Relaxed structures from a DFT study of these cases:
- (cyclopentadienyl)tris(dimethylamido)hafnium adsorbed on a full inhibitor layer of methanethiol (bound by MeSH → CH3S* + ½ H2; 8.1 per nm²) on bare W(110)
- the reaction HfCp(NMe2)3 → C11H22HfN3* + H* (by C-H scission; HfCp(NMe2)3 = (cyclopentadienyl)tris(dimethylamido)hafnium) at a full inhibitor layer of methanethiol (bound by MeSH → CH3S* + ½ H2; 8.1 per nm²) on bare W(110)
- the reaction HfCp(NMe2)3 → Hf(C5H5)(NMe2)2* + NMe2* (HfCp(NMe2)3 = (cyclopentadienyl)tris(dimethylamido)hafnium) at a full inhibitor layer of methanethiol (bound by MeSH → CH3S* + ½ H2; 8.1 per nm²) on bare W(110)
- the reaction [CH3S]* + HfCp(NMe2)3 → NMe2* + [CH3S]Hf(C5H5)(NMe2)2 (HfCp(NMe2)3 = (cyclopentadienyl)tris(dimethylamido)hafnium) at a full inhibitor layer of methanethiol (bound by MeSH → CH3S* + ½ H2; 8.1 per nm²) on bare W(110)
- (cyclopentadienyl)tris(dimethylamido)hafnium adsorbed on a full inhibitor layer of methanethiol (bound by MeSH → CH3S* + ½ H2; 8.1 per nm²), less one molecule per cell, on bare W(110)
- the reaction HfCp(NMe2)3 → C11H22HfN3* + H* (by C-H scission; HfCp(NMe2)3 = (cyclopentadienyl)tris(dimethylamido)hafnium) at a full inhibitor layer of methanethiol (bound by MeSH → CH3S* + ½ H2; 8.1 per nm²), less one molecule per cell, on bare W(110)
- the reaction HfCp(NMe2)3 → Hf(C5H5)(NMe2)2* + NMe2* (HfCp(NMe2)3 = (cyclopentadienyl)tris(dimethylamido)hafnium) at a full inhibitor layer of methanethiol (bound by MeSH → CH3S* + ½ H2; 8.1 per nm²), less one molecule per cell, on bare W(110)
- the reaction [CH3S]* + HfCp(NMe2)3 → NMe2* + [CH3S]Hf(C5H5)(NMe2)2 (HfCp(NMe2)3 = (cyclopentadienyl)tris(dimethylamido)hafnium) at a full inhibitor layer of methanethiol (bound by MeSH → CH3S* + ½ H2; 8.1 per nm²), less one molecule per cell, on bare W(110)

They can include metastable forms and reference structures, such as a clean host or a free molecule. Learned potentials proposed many of the starting structures, and made any amorphous part.

A slab (C22H56HfN3S11W84), relaxed in r2SCAN+rVV10 with the first 42 atoms held:
177
Lattice="12.9382 0 0 -5.9863 11.47 0 0 0 30" pbc="T T F"
W 3.862 0.273 6
W 11.586 0.819 6
W 6.373 1.365 6
W 1.159 1.912 6
W 8.883 2.458 6
W 3.669 3.004 6
W -1.545 3.55 6
W 6.179 4.096 6
W 0.965 4.643 6
W 8.69 5.189 6
W 3.476 5.735 6
W -1.738 6.281 6
W 5.986 6.827 6
W 0.772 7.374 6
W 8.497 7.92 6
W 3.283 8.466 6
W -1.931 9.012 6
W 5.793 9.558 6
W 0.579 10.104 6
W -4.635 10.651 6
W 3.09 11.197 6
W 0 0 8.235
W 7.724 0.546 8.235
W 2.51 1.092 8.235
W 10.235 1.639 8.235
W 5.021 2.185 8.235
W -0.193 2.731 8.235
W 7.531 3.277 8.235
W 2.317 3.823 8.235
W 10.042 4.37 8.235
W 4.828 4.916 8.235
W -0.386 5.462 8.235
W 7.338 6.008 8.235
W 2.124 6.554 8.235
W -3.09 7.101 8.235
W 4.635 7.647 8.235
W -0.579 8.193 8.235
W 7.145 8.739 8.235
W 1.931 9.285 8.235
W -3.283 9.832 8.235
W 4.441 10.378 8.235
W -0.772 10.924 8.235
W 0.995 4.62 10.444
W 8.47 7.945 10.407
W 5.773 9.587 10.426
W -4.616 10.64 10.415
W 3.872 0.279 10.479
W 11.58 0.82 10.461
W 6.377 1.364 10.475
W 1.164 1.913 10.46
W 8.872 2.477 10.452
W 3.697 3.002 10.472
W -1.538 3.55 10.539
W 6.153 4.087 10.462
W 8.695 5.212 10.487
W 3.48 5.73 10.474
W -1.729 6.282 10.476
W 5.962 6.824 10.457
W 0.767 7.371 10.518
W 3.279 8.493 10.487
W -1.938 8.972 10.468
W 0.577 10.076 10.485
W 3.093 11.195 10.518
W -5.94 11.413 12.536
W 7.662 0.547 12.643
W 7.569 3.317 12.627
W 2.321 3.712 12.607
W 7.261 6.025 12.608
W 2.209 6.554 12.641
W 4.678 7.736 12.582
W 7.112 8.769 12.588
W -0.824 10.817 12.58
W 2.542 1.056 12.66
W -0.22 2.593 12.736
W 10.094 4.499 12.695
W -0.111 5.305 12.735
W -3.286 7.251 12.674
W -3.303 9.874 12.66
W 10.061 1.737 12.757
W 5.045 2.16 12.828
W 4.793 4.899 12.845
W -0.607 8.085 12.752
W 4.427 10.461 12.774
W 1.93 9.271 12.858
H 6.683 4.729 13.742
S -1.742 6.286 14.151
S 11.659 0.816 14.294
S 6.03 0.617 14.399
S 3.844 6.444 14.429
S 7.969 7.5 14.429
S 9.084 3.179 14.458
S 0.782 3.928 14.484
S -3.14 11.146 14.739
S 0.354 8.955 14.805
S 3.489 9.58 14.828
S 5.081 3.517 14.896
H -5.415 10.455 15.326
H 1.041 6.723 15.54
H 8.766 0.329 15.554
H 3.058 2.395 15.661
C -1.99 6.394 15.949
C -4.496 10.674 15.869
C 3.658 3.236 16.009
H 3.047 4.134 16.04
C 0.963 7.706 16.008
C 2.877 10.823 16.029
C 11.682 0.866 16.127
C 5.733 0.591 16.207
H -2.911 5.863 16.173
C 4.212 6.552 16.229
C 7.634 7.145 16.205
H -2.079 7.454 16.188
C 8.932 3.225 16.294
C 0.403 3.87 16.285
H 7.557 6.068 16.346
H 1.948 8.033 16.339
H 4.684 0.825 16.361
H -0.316 1.312 16.434
H -0.672 3.747 16.405
H 5.052 5.886 16.419
H 6.688 7.629 16.432
H -4.163 9.777 16.391
H 1.904 10.482 16.374
H 10.836 1.452 16.471
H 8.151 3.95 16.525
H -1.147 5.948 16.466
H 4.443 7.591 16.459
H 5.635 11.313 16.49
H 8.626 2.237 16.637
H -0.043 11.055 16.56
H -4.624 11.46 16.61
H 6.385 1.333 16.666
H 0.935 3.025 16.721
H 9.88 3.509 16.751
H 0.746 4.795 16.752
H 3.335 6.228 16.785
H 8.422 7.573 16.821
H 0.281 7.695 16.859
H 3.566 10.855 16.873
H 4.064 3.03 17.002
H 6.724 9.768 17.986
H 1.269 1.551 18.125
H -2.536 10.402 18.054
H 5.016 9.309 18.212
H -1.609 3.145 18.462
H 9.724 1.35 18.583
H 6.302 8.166 18.624
C 6.033 9.236 18.645
C 1.787 1.077 18.968
N -4.233 11.152 19.04
C -2.991 10.434 19.06
H 2.719 1.579 19.245
C -1.145 2.743 19.384
H -0.09 3.027 19.379
H -3.146 9.406 19.402
C 10.24 0.969 19.483
N 11.645 1.312 19.473
H 4.12 11.356 19.518
H -2.247 10.908 19.721
N 6.09 9.763 19.989
H -1.638 3.27 20.22
Hf 0.163 0.066 20.34
H 9.705 1.406 20.345
H 4.212 8.958 20.541
H 5.59 7.893 20.841
C 5.271 8.948 20.855
H 1.962 2.177 21.87
H 5.308 9.295 21.886
H -3.223 11.092 22.096
C 1.342 1.342 22.155
C -4.222 11.462 22.272
C -0.036 1.396 22.464
H -0.656 2.28 22.452
C -5.34 10.688 22.656
C 12.47 0.084 22.768
H 7.592 9.619 22.81
H 5.477 11.271 23.04

A slab (C22H56HfN3S11W84), relaxed in r2SCAN+rVV10 with the first 42 atoms held:
177
Lattice="12.9382 0 0 -5.9863 11.47 0 0 0 30" pbc="T T F"
W 3.862 0.273 6
W 11.586 0.819 6
W 6.373 1.365 6
W 1.159 1.912 6
W 8.883 2.458 6
W 3.669 3.004 6
W -1.545 3.55 6
W 6.179 4.096 6
W 0.965 4.643 6
W 8.69 5.189 6
W 3.476 5.735 6
W -1.738 6.281 6
W 5.986 6.827 6
W 0.772 7.374 6
W 8.497 7.92 6
W 3.283 8.466 6
W -1.931 9.012 6
W 5.793 9.558 6
W 0.579 10.104 6
W -4.635 10.651 6
W 3.09 11.197 6
W 0 0 8.235
W 7.724 0.546 8.235
W 2.51 1.092 8.235
W 10.235 1.639 8.235
W 5.021 2.185 8.235
W -0.193 2.731 8.235
W 7.531 3.277 8.235
W 2.317 3.823 8.235
W 10.042 4.37 8.235
W 4.828 4.916 8.235
W -0.386 5.462 8.235
W 7.338 6.008 8.235
W 2.124 6.554 8.235
W -3.09 7.101 8.235
W 4.635 7.647 8.235
W -0.579 8.193 8.235
W 7.145 8.739 8.235
W 1.931 9.285 8.235
W -3.283 9.832 8.235
W 4.441 10.378 8.235
W -0.772 10.924 8.235
W 0.995 4.619 10.444
W 8.47 7.944 10.408
W 5.772 9.587 10.426
W -4.615 10.64 10.414
W 3.873 0.279 10.478
W 11.579 0.82 10.461
W 6.377 1.364 10.475
W 1.165 1.914 10.458
W 8.871 2.477 10.453
W 3.697 3.002 10.471
W -1.539 3.55 10.539
W 6.154 4.087 10.465
W 8.695 5.213 10.488
W 3.48 5.731 10.474
W -1.728 6.281 10.477
W 5.962 6.824 10.457
W 0.767 7.37 10.518
W 3.279 8.493 10.487
W -1.938 8.971 10.469
W 0.577 10.076 10.484
W 3.092 11.195 10.518
W -5.938 11.414 12.531
W 7.66 0.547 12.644
W 7.568 3.316 12.631
W 2.324 3.713 12.605
W 7.26 6.025 12.61
W 2.209 6.554 12.64
W 4.677 7.737 12.583
W 7.111 8.768 12.587
W -0.824 10.815 12.578
W 2.544 1.056 12.657
W -0.219 2.591 12.733
W 10.094 4.498 12.696
W -0.111 5.303 12.736
W -3.288 7.253 12.678
W -3.303 9.876 12.659
W 10.059 1.74 12.756
W 5.044 2.161 12.828
W 4.792 4.9 12.844
W -0.606 8.083 12.752
W 4.426 10.464 12.774
W 1.927 9.27 12.859
H 6.688 4.727 13.743
S -1.742 6.285 14.152
S 11.654 0.811 14.289
S 6.023 0.614 14.4
S 3.846 6.445 14.43
S 7.966 7.502 14.431
S 9.092 3.179 14.464
S 0.786 3.921 14.481
S -3.154 11.153 14.738
S 0.352 8.95 14.808
S 3.486 9.578 14.827
S 5.085 3.519 14.893
H -5.434 10.445 15.264
H 1.034 6.717 15.548
H 8.728 0.313 15.575
H 3.065 2.401 15.663
C -4.545 10.715 15.834
C 3.664 3.242 16.01
H 3.054 4.141 16.04
C -1.977 6.395 15.952
C 0.968 7.703 16.011
C 2.853 10.803 16.038
C 11.624 0.833 16.118
C 5.728 0.599 16.209
H -2.902 5.872 16.182
C 4.238 6.561 16.225
C 7.655 7.18 16.22
H -2.055 7.455 16.193
C 8.996 3.242 16.305
C 0.405 3.835 16.278
H 1.959 8.025 16.329
H 4.672 0.804 16.366
H 10.722 1.345 16.433
H -0.674 3.731 16.39
H 5.085 5.901 16.404
H 7.565 6.107 16.381
H 4.465 7.602 16.447
H -4.215 9.862 16.425
H 1.884 10.442 16.373
H 1.265 0.072 16.518
H -0.428 1.343 16.48
H -1.135 5.94 16.463
H 6.721 7.682 16.459
H 5.638 11.271 16.461
H 8.259 4.005 16.555
H -0.018 11.074 16.573
H 6.36 1.365 16.657
H 8.653 2.272 16.666
H 0.915 2.972 16.705
H 9.97 3.485 16.73
H 0.761 4.744 16.765
H 3.371 6.232 16.796
H 8.464 7.606 16.812
H 0.295 7.702 16.869
H 3.538 10.832 16.886
H 4.071 3.035 17.001
H -2.333 10.004 17.753
H 1.999 1.512 18.042
H 7.019 9.837 17.985
H 5.289 9.551 18.304
H 10.517 1.991 18.696
H -0.665 3.566 18.726
H 6.48 8.317 18.732
C 6.315 9.409 18.7
C 2.479 0.92 18.833
C -2.699 10.089 18.792
N -3.785 11.024 18.879
H 3.499 1.244 19.073
H -3.016 9.098 19.131
H 10.721 0.389 19.448
H -1.832 10.4 19.399
C 10.983 1.445 19.537
N -0.519 1.619 19.539
H 0.879 3.183 19.522
C -0.202 3.027 19.573
N 6.481 10.006 20.004
Hf 0.793 0.16 20.299
H 10.504 1.838 20.452
H -0.577 3.523 20.485
H 4.532 9.473 20.637
C 5.588 9.361 20.939
H 5.781 8.277 21.002
H 3.069 1.895 21.683
H 5.685 9.777 21.941
H -2.608 10.701 21.873
C 2.322 1.192 22.016
C -3.502 11.256 22.113
C 1.006 1.509 22.423
H 0.57 2.496 22.452
C -4.719 10.708 22.585
C 0.353 0.303 22.77
H -4.92 9.661 22.752
H 12.272 0.219 23.118

A slab (C22H56HfN3S11W84, net moment 0.7 μB), relaxed in r2SCAN+rVV10 with the first 42 atoms held:
177
Lattice="12.9382 0 0 -5.9863 11.47 0 0 0 30" pbc="T T F"
W 3.862 0.273 6
W 11.586 0.819 6
W 6.373 1.365 6
W 1.159 1.912 6
W 8.883 2.458 6
W 3.669 3.004 6
W -1.545 3.55 6
W 6.179 4.096 6
W 0.965 4.643 6
W 8.69 5.189 6
W 3.476 5.735 6
W -1.738 6.281 6
W 5.986 6.827 6
W 0.772 7.374 6
W 8.497 7.92 6
W 3.283 8.466 6
W -1.931 9.012 6
W 5.793 9.558 6
W 0.579 10.104 6
W -4.635 10.651 6
W 3.09 11.197 6
W 0 0 8.235
W 7.724 0.546 8.235
W 2.51 1.092 8.235
W 10.235 1.639 8.235
W 5.021 2.185 8.235
W -0.193 2.731 8.235
W 7.531 3.277 8.235
W 2.317 3.823 8.235
W 10.042 4.37 8.235
W 4.828 4.916 8.235
W -0.386 5.462 8.235
W 7.338 6.008 8.235
W 2.124 6.554 8.235
W -3.09 7.101 8.235
W 4.635 7.647 8.235
W -0.579 8.193 8.235
W 7.145 8.739 8.235
W 1.931 9.285 8.235
W -3.283 9.832 8.235
W 4.441 10.378 8.235
W -0.772 10.924 8.235
W 0.995 4.619 10.444
W 8.47 7.945 10.408
W 5.773 9.587 10.426
W -4.615 10.64 10.415
W 3.872 0.279 10.48
W 11.58 0.82 10.461
W 6.376 1.364 10.474
W 1.164 1.913 10.46
W 8.871 2.477 10.452
W 3.696 3.002 10.472
W -1.538 3.549 10.539
W 6.154 4.088 10.463
W 8.695 5.212 10.487
W 3.48 5.73 10.474
W -1.729 6.282 10.477
W 5.962 6.824 10.457
W 0.767 7.371 10.518
W 3.279 8.493 10.487
W -1.938 8.972 10.468
W 0.577 10.076 10.484
W 3.093 11.195 10.518
W -5.939 11.413 12.535
W 7.662 0.547 12.642
W 7.568 3.317 12.628
W 2.323 3.712 12.607
W 7.262 6.027 12.608
W 2.209 6.554 12.64
W 4.678 7.736 12.582
W 7.11 8.769 12.588
W -0.824 10.816 12.579
W 2.543 1.055 12.661
W -0.22 2.592 12.735
W 10.094 4.499 12.695
W -0.11 5.304 12.735
W -3.286 7.252 12.674
W -3.304 9.874 12.662
W 10.059 1.739 12.756
W 5.044 2.161 12.829
W 4.793 4.9 12.844
W -0.606 8.085 12.751
W 4.426 10.461 12.773
W 1.929 9.271 12.858
H 6.685 4.73 13.742
S -1.742 6.286 14.148
S 11.657 0.815 14.289
S 6.029 0.616 14.399
S 3.843 6.444 14.428
S 7.968 7.502 14.431
S 9.087 3.181 14.459
S 0.782 3.926 14.484
S -3.139 11.145 14.743
S 0.353 8.952 14.807
S 3.49 9.581 14.83
S 5.086 3.519 14.897
H -5.417 10.459 15.336
H 1.044 6.719 15.535
H 8.763 0.331 15.554
H 3.066 2.396 15.668
C -1.986 6.394 15.947
C -4.5 10.688 15.878
C 3.66 3.243 16.01
H 3.043 4.138 16.028
C 0.968 7.7 16.006
C 2.87 10.825 16.029
C 11.667 0.859 16.122
C 5.733 0.594 16.208
H -2.907 5.864 16.173
C 4.215 6.553 16.229
C 7.63 7.144 16.209
H -2.074 7.454 16.186
C 8.955 3.232 16.299
C 0.401 3.859 16.288
H 7.533 6.068 16.344
H 1.955 8.027 16.333
H 4.685 0.837 16.361
H -0.337 1.31 16.437
H -0.674 3.736 16.407
H 5.056 5.888 16.417
H 6.694 7.644 16.441
H -4.168 9.8 16.417
H 1.893 10.483 16.365
H 10.815 1.439 16.461
H 8.19 3.969 16.539
H -1.142 5.948 16.462
H 4.446 7.593 16.455
H 5.622 11.304 16.48
H 1.352 0.019 16.603
H 8.638 2.249 16.647
H -0.051 11.056 16.561
H 6.39 1.332 16.666
H 0.934 3.011 16.717
H 9.913 3.502 16.743
H 0.745 4.781 16.76
H 3.339 6.23 16.787
H 8.431 7.551 16.823
H 0.289 7.687 16.859
H 3.552 10.855 16.878
H 4.064 3.052 17.007
H 6.736 9.845 18.051
H -2.543 10.417 18.144
H 1.208 1.648 18.287
H 5.043 9.34 18.281
H -1.564 3.181 18.549
H 9.774 1.376 18.585
H 6.361 8.224 18.662
C 6.063 9.284 18.703
C 1.824 1.132 19.027
C -3.008 10.474 19.141
N -4.236 11.221 19.083
H 2.767 1.624 19.277
C 10.251 0.986 19.5
C -1.146 2.778 19.488
H -0.096 3.075 19.54
H -3.198 9.457 19.494
H 4.14 11.372 19.511
N 11.654 1.342 19.556
H -2.267 10.941 19.809
N 6.114 9.786 20.062
H 9.679 1.404 20.346
H -1.685 3.288 20.305
Hf 0.152 0.094 20.412
H 4.262 8.918 20.595
H 5.67 7.891 20.886
C 5.318 8.935 20.914
H 1.967 2.18 21.959
H 5.341 9.269 21.95
C 1.342 1.346 22.238
H -3.232 11.089 22.179
C -4.23 11.463 22.349
C -0.038 1.407 22.54
H -0.653 2.294 22.529
C -5.354 10.693 22.723
C 12.46 0.094 22.834
H 7.571 9.624 22.873
H 5.464 11.284 23.097
